Relaxed structures from a DFT study of the MnP-type NiSi(010) / 7 atomic planes of N-terminated rock-salt TiN(111) / bcc Mo(110) junction

They can include metastable forms and reference structures, such as a clean host or a free molecule. Learned potentials proposed many of the starting structures, and made any amorphous part.

The stack (98 Mo, 76 N, 71 Ni, 71 Si and 57 Ti atoms), relaxed in r2SCAN under constraints:
373
Lattice="7.7317 0 0 -2.1425 18.5441 0 0 0 43" pbc="T T F"
Si 1.623 0.148 6.5
Si 6.17 0.769 6.5
Ni 2.67 2.242 6.5
Ni 0.392 3.653 6.5
Si 5.834 3.857 6.5
Si 2.649 4.478 6.5
Ni 6.88 5.951 6.5
Ni 4.602 7.362 6.5
Si 2.312 7.565 6.5
Si -0.872 8.186 6.5
Ni 3.359 9.66 6.5
Ni 1.081 11.071 6.5
Si -1.209 11.274 6.5
Si 3.338 11.895 6.5
Ni -0.162 13.368 6.5
Ni 5.292 14.78 6.5
Si 3.002 14.983 6.5
Si -0.183 15.604 6.5
Ni 4.048 17.077 6.5
Ni 1.771 18.489 6.5
Ni 0.004 0.009 8.166
Si 4.235 1.482 8.166
Si 1.051 2.103 8.166
Ni 6.493 2.306 8.166
Ni 4.215 3.718 8.166
Si 0.714 5.191 8.166
Si 5.261 5.812 8.166
Ni 2.971 6.015 8.166
Ni 0.694 7.426 8.166
Si 4.925 8.899 8.166
Si 1.74 9.52 8.166
Ni -0.55 9.724 8.166
Ni 4.904 11.135 8.166
Si 1.404 12.608 8.166
Si 5.951 13.229 8.166
Ni 3.661 13.432 8.166
Ni 1.383 14.844 8.166
Si 5.614 16.317 8.166
Si 2.43 16.938 8.166
Ni 0.139 17.141 8.166
Si 1.623 0.148 9.831
Si 6.17 0.769 9.831
Ni 2.67 2.242 9.831
Ni 0.392 3.653 9.831
Si 5.834 3.857 9.831
Si 2.649 4.478 9.831
Ni 6.88 5.951 9.831
Ni 4.602 7.362 9.831
Si 2.312 7.565 9.831
Si -0.872 8.186 9.831
Ni 3.359 9.66 9.831
Ni 1.081 11.071 9.831
Si -1.209 11.274 9.831
Si 3.338 11.895 9.831
Ni -0.162 13.368 9.831
Ni 5.292 14.78 9.831
Si 3.002 14.983 9.831
Si -0.183 15.604 9.831
Ni 4.048 17.077 9.831
Ni 1.771 18.489 9.831
Si 4.284 1.528 11.437
Ni 0.032 0.012 11.487
Si 1.058 2.114 11.481
Ni 6.511 2.332 11.459
Ni 4.217 3.752 11.497
Si 0.709 5.179 11.51
Si 5.231 5.833 11.517
Ni 2.934 6.029 11.505
Ni 0.657 7.42 11.487
Si 4.835 8.89 11.534
Si 1.699 9.53 11.514
Ni -0.588 9.71 11.509
Ni 4.884 11.132 11.509
Si 1.44 12.593 11.513
Si 5.94 13.199 11.474
Ni 3.656 13.441 11.515
Ni 1.399 14.837 11.479
Si 5.634 16.309 11.489
Si 2.46 16.9 11.484
Ni 0.162 17.135 11.465
Ni 1.83 18.502 13.028
Si 1.725 0.183 13.09
Si 6.243 0.797 13.126
Ni 2.726 2.28 13.088
Si 6.715 8.131 13.111
Ni -0.162 13.357 13.094
Ni 5.318 14.727 13.149
Si -0.15 15.581 13.13
Ni 4.102 17.086 13.117
Ni 0.413 3.626 13.178
Si 5.855 3.81 13.2
Si 2.647 4.51 13.199
Ni 6.848 5.92 13.153
Ni 4.472 7.37 13.22
Si 2.184 7.569 13.214
Ni 3.258 9.667 13.208
Ni 1.1 11.087 13.183
Si -1.21 11.239 13.168
Si 3.468 11.938 13.241
Si 3.043 15.031 13.191
Ni 0.117 0.015 14.609
Si 4.307 1.524 14.651
Si 1.448 12.963 14.702
Si 5.708 16.314 14.726
Ni 0.169 17.146 14.702
Si 5.196 5.803 14.845
Ni -0.824 9.543 14.794
Si 1.225 2.066 14.854
Ni 6.576 2.201 14.946
Ni 4.281 3.732 14.873
Si 0.656 5.158 14.877
Ni 2.857 6.004 14.885
Ni 0.489 7.399 14.885
Si 1.491 9.406 14.923
Ni 5.062 11.23 14.933
Si 6.084 13.326 14.938
Ni 1.508 15.087 14.901
Si 2.47 17.308 14.932
Si 4.603 8.966 14.98
Ni 3.696 13.498 15.002
Ni 2.641 11.213 15.361
Ni -0.114 11.64 15.41
Ni 4.305 17.257 16.267
Ni 2.906 2.164 16.386
Ni 6.755 5.841 16.444
Ni 4.37 7.275 16.41
Si 6.543 8.076 16.438
Ni 5.305 14.819 16.383
Ni 4.982 0.596 16.514
Ni 0.62 3.616 16.453
Si -0.134 14.928 16.459
Si 3.038 15.418 16.488
Si 0.665 18.447 16.483
Si 7.371 0.885 16.613
Si 5.951 3.655 16.552
Si 2.899 4.486 16.573
Si 1.946 7.29 16.585
Ni -1.144 17.063 16.796
Ni 3.028 9.277 16.856
Si 6.283 10.693 17.103
Si 3.902 12.528 17.119
Si 1.269 11.475 17.239
N 6.653 9.089 17.938
N 4.692 11.065 17.926
N -0.365 11.738 18.144
N 2.335 12.661 18.081
N 4.876 13.716 18.114
N 0.371 17.732 18.088
N 0.203 1.148 18.21
N 5.7 3.162 18.211
N 3.427 5.013 18.166
N 1.318 7.017 18.187
N 4.004 8.01 18.196
N 1.762 10.045 18.202
N 0.022 14.698 18.177
N 2.655 15.673 18.171
N 5.342 16.77 18.196
N 5.267 0.183 18.319
N 2.982 2.155 18.305
N 0.747 4.085 18.314
N 6.243 6.057 18.296
Ti 5.95 15.12 19.137
Ti 3.59 0.569 19.244
Ti 1.313 2.498 19.22
Ti 4.56 6.395 19.213
Ti 3.72 17.125 19.207
Ti 6.291 1.504 19.337
Ti 4.052 3.451 19.314
Ti 6.82 4.472 19.293
Ti 1.804 5.394 19.342
Ti -0.398 7.314 19.311
Ti 2.349 8.354 19.323
Ti 1.013 16.108 19.258
Ti -1.292 18.055 19.306
Ti 5.063 9.248 19.355
Ti 5.648 12.214 19.42
Ti 0.567 13.188 19.358
Ti 3.265 14.156 19.374
Ti 0.126 10.188 19.466
Ti 2.873 11.188 19.501
N -1.08 13.537 20.546
N 1.624 14.488 20.543
N 4.362 15.446 20.516
N -0.662 16.425 20.479
N 2.057 17.398 20.527
N 4.789 18.39 20.547
N 1.919 0.816 20.558
N 4.646 1.809 20.569
N 7.387 2.781 20.582
N 2.391 3.764 20.591
N 5.125 4.747 20.58
N 0.159 5.735 20.582
N 2.916 6.692 20.581
N 5.652 7.667 20.561
N 0.69 8.6 20.6
N 3.438 9.581 20.614
N 6.174 10.571 20.587
N 1.197 11.543 20.605
N 3.943 12.529 20.589
Ti -0.027 14.83 21.726
Ti 5.425 16.762 21.747
Ti 5.263 0.16 21.775
Ti 0.269 1.158 21.801
Ti 2.988 2.131 21.786
Ti 5.711 3.114 21.813
Ti 0.716 4.077 21.813
Ti 3.48 5.068 21.838
Ti 6.22 6.044 21.786
Ti 1.221 7.024 21.82
Ti 4.001 7.984 21.795
Ti -0.979 8.974 21.818
Ti 1.766 9.929 21.825
Ti 4.52 10.898 21.816
Ti -0.471 11.887 21.812
Ti 2.254 12.878 21.81
Ti 4.991 13.83 21.781
Ti 2.702 15.782 21.763
Ti 0.406 17.739 21.778
N 3.598 0.494 23.018
N 6.319 1.469 23.024
N 1.314 2.459 23.037
N 4.047 3.438 23.044
N 6.773 4.415 23.043
N 0.586 13.22 23.029
N 3.33 14.176 23.028
N -1.683 15.152 23.022
N 1.031 16.125 23.009
N 3.75 17.091 23.015
N -1.267 18.059 23.003
N 1.799 5.401 23.071
N 4.549 6.376 23.084
N -0.414 7.35 23.077
N 2.33 8.318 23.105
N 5.079 9.292 23.096
N 0.104 10.262 23.097
N 2.855 11.247 23.083
N 5.6 12.223 23.059
Ti 1.923 0.819 24.195
Ti 4.642 1.808 24.207
Ti 7.37 2.775 24.223
Ti 2.374 3.745 24.228
Ti -1.057 13.549 24.239
Ti 1.662 14.517 24.212
Ti 4.371 15.486 24.214
Ti -0.636 16.461 24.208
Ti 2.085 17.429 24.212
Ti 4.809 18.388 24.208
Ti 5.111 4.736 24.25
Ti 0.114 5.686 24.286
Ti 5.655 7.667 24.29
Ti 6.159 10.616 24.273
Ti 1.186 11.599 24.279
Ti 3.935 12.577 24.253
Ti 2.84 6.734 24.364
Ti 0.69 8.634 24.393
Ti 3.388 9.591 24.379
N 5.283 0.186 25.472
N 0.255 1.15 25.477
N 2.948 2.117 25.49
N 5.658 3.087 25.495
N 0.641 4.052 25.506
N 3.393 5.029 25.513
N 6.154 6.061 25.545
N 1.212 7.019 25.492
N 3.966 7.987 25.5
N -1.03 9.001 25.539
N 1.76 10.018 25.485
N 4.546 10.978 25.491
N -0.438 11.954 25.48
N 2.297 12.929 25.468
N 5.049 13.896 25.478
N 0.045 14.871 25.475
N 2.758 15.826 25.474
N 5.468 16.789 25.476
N 0.44 17.761 25.471
Mo 1.663 5.349 26.745
Mo -0.388 7.282 26.722
Mo 4.999 9.221 26.742
Mo 0.124 10.263 26.73
Mo 2.916 11.269 26.739
Mo 0.668 13.24 26.748
Mo 3.41 14.193 26.749
Mo 3.617 0.509 26.771
Mo 6.309 1.47 26.776
Mo 1.251 2.443 26.791
Mo 3.962 3.382 26.807
Mo 6.616 4.39 26.798
Mo 4.418 6.305 26.778
Mo 5.675 12.248 26.751
Mo -1.585 15.179 26.764
Mo 1.129 16.157 26.767
Mo 3.82 17.125 26.765
Mo -1.213 18.09 26.769
Mo 7.541 0.647 29.027
Mo 2.444 1.582 29.025
Mo 5.078 2.51 29.033
Mo -0.026 3.439 29.03
Mo 2.585 4.383 29.032
Mo 2.576 7.183 29.002
Mo 2.532 9.93 29.01
Mo 5.234 16.413 29.041
Mo 0.13 17.334 29.032
Mo 2.762 18.266 29.026
Mo 5.193 5.284 29.064
Mo 0.038 6.212 29.077
Mo 5.165 8.057 29.082
Mo -0.037 9.03 29.057
Mo 5.089 10.886 29.051
Mo -0.051 11.831 29.065
Mo 2.534 12.746 29.078
Mo 5.132 13.663 29.076
Mo 0.011 14.584 29.07
Mo 2.619 15.495 29.056
Mo 3.681 0.676 31.239
Mo 6.294 1.601 31.243
Mo 1.167 2.529 31.242
Mo 1.238 5.299 31.247
Mo 3.804 6.248 31.227
Mo 1.266 8.082 31.237
Mo 3.887 11.793 31.247
Mo 1.439 16.448 31.249
Mo 4.047 17.37 31.244
Mo -1.073 18.295 31.24
Mo 3.771 3.453 31.25
Mo 6.362 4.374 31.262
Mo 6.41 7.151 31.273
Mo 3.849 9.02 31.253
Mo 6.436 9.941 31.258
Mo 1.295 10.864 31.25
Mo -1.24 12.733 31.252
Mo 1.357 13.667 31.255
Mo 3.96 14.592 31.255
Mo -1.169 15.522 31.252
Mo 7.529 0.677 33.451
Mo 2.397 1.604 33.451
Mo 4.996 2.531 33.451
Mo -0.137 3.458 33.451
Mo 2.462 4.386 33.451
Mo 5.061 5.313 33.451
Mo -0.072 6.24 33.451
Mo 2.527 7.167 33.451
Mo 5.126 8.094 33.451
Mo -0.007 9.022 33.451
Mo 2.592 9.949 33.451
Mo 5.191 10.876 33.451
Mo 0.059 11.803 33.451
Mo 2.657 12.73 33.451
Mo 5.256 13.658 33.451
Mo 0.124 14.585 33.451
Mo 2.723 15.512 33.451
Mo 5.322 16.439 33.451
Mo 0.189 17.366 33.451
Mo 2.788 18.294 33.451
Mo 3.664 0.677 35.655
Mo 6.263 1.604 35.655
Mo 1.13 2.531 35.655
Mo 3.729 3.458 35.655
Mo 6.328 4.386 35.655
Mo 1.195 5.313 35.655
Mo 3.794 6.24 35.655
Mo 6.393 7.167 35.655
Mo 1.26 8.094 35.655
Mo 3.859 9.022 35.655
Mo 6.458 9.949 35.655
Mo 1.325 10.876 35.655
Mo 3.924 11.803 35.655
Mo -1.208 12.73 35.655
Mo 1.391 13.658 35.655
Mo 3.99 14.585 35.655
Mo -1.143 15.512 35.655
Mo 1.456 16.439 35.655
Mo 4.055 17.366 35.655
Mo -1.078 18.294 35.655

One of the parted halves (70 Ni and 70 Si atoms), relaxed in r2SCAN with the first 60 atoms held:
140
Lattice="7.7317 0 0 -2.1425 18.5441 0 0 0 43" pbc="T T F"
Si 1.623 0.148 6.5
Si 6.17 0.769 6.5
Ni 2.67 2.242 6.5
Ni 0.392 3.653 6.5
Si 5.834 3.857 6.5
Si 2.649 4.478 6.5
Ni 6.88 5.951 6.5
Ni 4.602 7.362 6.5
Si 2.312 7.565 6.5
Si -0.872 8.186 6.5
Ni 3.359 9.66 6.5
Ni 1.081 11.071 6.5
Si -1.209 11.274 6.5
Si 3.338 11.895 6.5
Ni -0.162 13.368 6.5
Ni 5.292 14.78 6.5
Si 3.002 14.983 6.5
Si -0.183 15.604 6.5
Ni 4.048 17.077 6.5
Ni 1.771 18.489 6.5
Ni 0.004 0.009 8.166
Si 4.235 1.482 8.166
Si 1.051 2.103 8.166
Ni 6.493 2.306 8.166
Ni 4.215 3.718 8.166
Si 0.714 5.191 8.166
Si 5.261 5.812 8.166
Ni 2.971 6.015 8.166
Ni 0.694 7.426 8.166
Si 4.925 8.899 8.166
Si 1.74 9.52 8.166
Ni -0.55 9.724 8.166
Ni 4.904 11.135 8.166
Si 1.404 12.608 8.166
Si 5.951 13.229 8.166
Ni 3.661 13.432 8.166
Ni 1.383 14.844 8.166
Si 5.614 16.317 8.166
Si 2.43 16.938 8.166
Ni 0.139 17.141 8.166
Si 1.623 0.148 9.831
Si 6.17 0.769 9.831
Ni 2.67 2.242 9.831
Ni 0.392 3.653 9.831
Si 5.834 3.857 9.831
Si 2.649 4.478 9.831
Ni 6.88 5.951 9.831
Ni 4.602 7.362 9.831
Si 2.312 7.565 9.831
Si -0.872 8.186 9.831
Ni 3.359 9.66 9.831
Ni 1.081 11.071 9.831
Si -1.209 11.274 9.831
Si 3.338 11.895 9.831
Ni -0.162 13.368 9.831
Ni 5.292 14.78 9.831
Si 3.002 14.983 9.831
Si -0.183 15.604 9.831
Ni 4.048 17.077 9.831
Ni 1.771 18.489 9.831
Ni 0 0.016 11.493
Si 4.243 1.488 11.482
Si 1.045 2.095 11.483
Ni 6.482 2.31 11.497
Ni 4.211 3.724 11.493
Si 0.721 5.198 11.482
Si 5.255 5.804 11.483
Ni 2.961 6.019 11.497
Ni 0.69 7.433 11.493
Si 4.932 8.906 11.482
Si 1.735 9.513 11.483
Ni -0.56 9.728 11.497
Ni 4.901 11.142 11.493
Si 1.411 12.615 11.482
Si 5.945 13.222 11.483
Ni 3.65 13.437 11.497
Ni 1.38 14.851 11.493
Si 5.621 16.324 11.482
Si 2.424 16.931 11.483
Ni 0.13 17.146 11.497
Ni 2.672 2.241 13.124
Ni 0.39 3.653 13.122
Ni 6.882 5.95 13.123
Ni 4.602 7.362 13.124
Ni 3.361 9.659 13.125
Ni 1.08 11.071 13.123
Ni -0.159 13.368 13.123
Ni 5.291 14.78 13.124
Ni 4.051 17.077 13.125
Ni 1.77 18.489 13.123
Si 1.622 0.156 13.169
Si 6.163 0.762 13.163
Si 5.832 3.864 13.168
Si 2.642 4.47 13.162
Si 2.312 7.573 13.169
Si -0.879 8.179 13.163
Si -1.209 11.282 13.169
Si 3.331 11.888 13.163
Si 3.002 14.991 13.169
Si -0.189 15.597 13.162
Ni 0.017 0.023 14.826
Si 4.231 1.497 14.813
Si 1.038 2.116 14.812
Ni 6.491 2.296 14.8
Ni 4.227 3.731 14.826
Si 0.709 5.205 14.812
Si 5.249 5.823 14.811
Ni 2.969 6.003 14.799
Ni 0.706 7.439 14.825
Si 4.921 8.915 14.813
Si 1.726 9.533 14.812
Ni -0.552 9.714 14.801
Ni 4.918 11.149 14.826
Si 1.399 12.624 14.812
Si 5.939 13.242 14.812
Ni 3.659 13.422 14.8
Ni 1.396 14.857 14.825
Si 5.611 16.334 14.812
Si 2.416 16.951 14.812
Ni 0.138 17.131 14.8
Ni 2.684 2.228 16.309
Ni 0.421 3.642 16.346
Ni 6.894 5.935 16.308
Ni 4.632 7.349 16.344
Ni 3.373 9.645 16.308
Ni 1.111 11.06 16.346
Ni -0.148 13.355 16.309
Ni 5.322 14.769 16.344
Ni 4.062 17.064 16.307
Ni 1.8 18.477 16.345
Si 1.694 0.205 16.412
Si 6.076 0.744 16.423
Si 5.904 3.912 16.414
Si 2.555 4.452 16.422
Si 2.384 7.622 16.41
Si 6.767 8.159 16.421
Si -1.137 11.332 16.413
Si 3.245 11.869 16.422
Si 3.074 15.041 16.41
Si -0.276 15.579 16.424

One of the parted halves (99 Mo, 76 N and 57 Ti atoms), relaxed in r2SCAN with the first 40 atoms held:
232
Lattice="7.7317 0 0 -2.1425 18.5441 0 0 0 43" pbc="T T F"
Mo 2.906 0.606 33.352
Mo 5.505 1.533 33.352
Mo 0.373 2.461 33.352
Mo 2.972 3.388 33.352
Mo 5.571 4.315 33.352
Mo 0.438 5.242 33.352
Mo 3.037 6.169 33.352
Mo 5.636 7.097 33.352
Mo 0.503 8.024 33.352
Mo 3.102 8.951 33.352
Mo 5.701 9.878 33.352
Mo 0.568 10.805 33.352
Mo 3.167 11.733 33.352
Mo 5.766 12.66 33.352
Mo 0.634 13.587 33.352
Mo 3.232 14.514 33.352
Mo 5.831 15.441 33.352
Mo 0.699 16.369 33.352
Mo 3.298 17.296 33.352
Mo -1.835 18.223 33.352
Mo 6.772 0.606 35.556
Mo 1.64 1.533 35.556
Mo 4.239 2.461 35.556
Mo 6.838 3.388 35.556
Mo 1.705 4.315 35.556
Mo 4.304 5.242 35.556
Mo 6.903 6.169 35.556
Mo 1.77 7.097 35.556
Mo 4.369 8.024 35.556
Mo -0.764 8.951 35.556
Mo 1.835 9.878 35.556
Mo 4.434 10.805 35.556
Mo -0.699 11.733 35.556
Mo 1.9 12.66 35.556
Mo 4.499 13.587 35.556
Mo -0.633 14.514 35.556
Mo 1.966 15.441 35.556
Mo 4.565 16.369 35.556
Mo -0.568 17.296 35.556
Mo 2.031 18.223 35.556
N 2.384 0.737 18.158
N 5.121 1.715 18.155
N 0.124 2.693 18.153
N 2.857 3.67 18.152
N 5.589 4.648 18.154
N 0.589 5.626 18.157
N 3.319 6.603 18.161
N 6.05 7.58 18.166
N 1.05 8.557 18.172
N 3.783 9.532 18.178
N -1.214 10.507 18.184
N 1.521 11.481 18.188
N 4.259 12.454 18.19
N -0.734 13.427 18.189
N 2.006 14.401 18.186
N 4.746 15.375 18.181
N -0.244 16.351 18.175
N 2.496 17.327 18.169
N 5.235 18.304 18.163
Ti 5.707 0.118 18.942
Ti 0.713 1.095 18.938
Ti 3.449 2.072 18.935
Ti 6.185 3.049 18.934
Ti 1.187 4.026 18.934
Ti 3.92 5.003 18.936
Ti 6.652 5.98 18.94
Ti 1.651 6.955 18.946
Ti 0.825 17.685 18.948
Ti 4.383 7.931 18.952
Ti -0.616 8.905 18.958
Ti 2.117 9.88 18.965
Ti 4.852 10.854 18.97
Ti -0.144 11.829 18.974
Ti 2.592 12.804 18.975
Ti 5.33 13.779 18.973
Ti 0.338 14.755 18.968
Ti 3.077 15.731 18.962
Ti -1.915 16.707 18.954
N 4.069 0.389 20.483
N 6.807 1.365 20.478
N 1.809 2.341 20.476
N 4.541 3.316 20.476
N -0.461 4.292 20.476
N 2.267 5.267 20.478
N 4.994 6.244 20.482
N -0.01 7.221 20.486
N 2.718 8.198 20.493
N 5.447 9.176 20.501
N 0.447 10.153 20.509
N 3.182 11.129 20.516
N 5.92 12.105 20.519
N 0.93 13.08 20.52
N 3.673 14.055 20.517
N -1.314 15.03 20.512
N 1.431 16.006 20.505
N 4.175 16.982 20.497
N -0.814 17.958 20.489
Ti 2.413 0.725 21.619
Ti 5.152 1.701 21.616
Ti 0.154 2.677 21.613
Ti 2.885 3.654 21.611
Ti 5.614 4.63 21.612
Ti 0.608 5.605 21.617
Ti 3.334 6.578 21.623
Ti 6.059 7.551 21.632
Ti 1.051 8.524 21.639
Ti 3.778 9.497 21.644
Ti 6.51 10.471 21.648
Ti 4.753 15.362 21.643
Ti -0.231 16.34 21.633
Ti 2.516 17.317 21.626
Ti 5.26 18.294 21.623
Ti 1.513 11.449 21.652
Ti 4.251 12.427 21.654
Ti -0.738 13.405 21.654
Ti 2.007 14.383 21.651
N 5.748 0.083 22.884
N 0.757 1.059 22.88
N 3.493 2.032 22.877
N 6.225 3.004 22.876
N 1.222 3.974 22.877
N 3.947 4.945 22.878
N 6.67 5.917 22.881
N 1.66 6.891 22.885
N 4.381 7.868 22.891
N -0.628 8.845 22.898
N 2.099 9.823 22.906
N 4.83 10.802 22.914
N -0.167 11.782 22.919
N 2.573 12.761 22.921
N 5.319 13.74 22.919
N 0.338 14.719 22.915
N 3.092 15.697 22.907
N -1.888 16.674 22.898
N 0.861 17.651 22.89
Ti 4.092 0.417 24.089
Ti 6.836 1.387 24.087
Ti 1.84 2.356 24.085
Ti 4.569 3.327 24.084
Ti -0.439 4.299 24.083
Ti 2.282 5.271 24.084
Ti 5.001 6.244 24.084
Ti -0.013 7.217 24.087
Ti 2.705 8.191 24.093
Ti 5.425 9.167 24.1
Ti 0.415 10.146 24.108
Ti 3.142 11.128 24.118
Ti 5.878 12.11 24.126
Ti 0.89 13.092 24.129
Ti 3.64 14.074 24.125
Ti -1.337 15.058 24.115
Ti 1.42 16.039 24.104
Ti 4.176 17.016 24.095
Ti -0.802 17.99 24.091
N 2.477 0.768 25.346
N 5.221 1.737 25.347
N 0.222 2.704 25.349
N 2.552 17.364 25.35
N 5.313 18.339 25.347
N 2.946 3.671 25.351
N 5.662 4.639 25.353
N 0.639 5.607 25.355
N 3.344 6.576 25.357
N 6.047 7.546 25.36
N 1.017 8.518 25.365
N 3.722 9.492 25.372
N 6.431 10.469 25.381
N 1.42 11.448 25.39
N 4.158 12.432 25.393
N -0.815 13.423 25.39
N 1.96 14.419 25.381
N 4.741 15.409 25.368
N -0.215 16.39 25.356
Mo 5.819 0.091 26.616
Mo 0.844 1.072 26.62
Mo 3.59 2.051 26.628
Mo 6.323 3.026 26.635
Mo 1.311 3.999 26.641
Mo 4.019 4.969 26.646
Mo 6.719 5.937 26.65
Mo 5.222 13.706 26.635
Mo 0.286 14.682 26.625
Mo 3.089 15.669 26.622
Mo -1.854 16.664 26.62
Mo 0.917 17.653 26.616
Mo 1.681 6.905 26.654
Mo 4.372 7.872 26.657
Mo -0.669 8.838 26.661
Mo 2.024 9.807 26.665
Mo 4.723 10.781 26.668
Mo -0.293 11.757 26.666
Mo 2.45 12.732 26.653
Mo 5.477 4.29 28.938
Mo 0.367 5.211 28.927
Mo 2.996 6.138 28.919
Mo 5.629 7.068 28.914
Mo 0.532 8.001 28.913
Mo 3.166 8.933 28.915
Mo 5.795 9.864 28.919
Mo 0.684 10.794 28.928
Mo 3.292 11.722 28.942
Mo 3.214 17.31 28.948
Mo 2.789 0.624 28.964
Mo 5.384 1.544 28.966
Mo 0.254 2.46 28.961
Mo 2.862 3.373 28.95
Mo 5.884 12.646 28.959
Mo 0.726 13.57 28.978
Mo 3.282 14.497 28.988
Mo 5.828 15.431 28.975
Mo 0.648 16.371 28.954
Mo -1.94 18.243 28.957
Mo 6.809 3.4 31.148
Mo 1.683 4.325 31.144
Mo 4.291 5.249 31.139
Mo 6.902 6.172 31.135
Mo 1.783 7.096 31.133
Mo 4.396 8.02 31.133
Mo -0.726 8.943 31.135
Mo 1.882 9.867 31.14
Mo 4.484 10.79 31.148
Mo 6.739 0.61 31.151
Mo 1.607 1.542 31.151
Mo 4.207 2.472 31.151
Mo -0.652 11.711 31.155
Mo 1.936 12.634 31.161
Mo 4.521 13.563 31.161
Mo -0.627 14.498 31.159
Mo 1.958 15.434 31.16
Mo 4.545 16.365 31.162
Mo -0.595 17.294 31.158
Mo 1.999 18.222 31.153
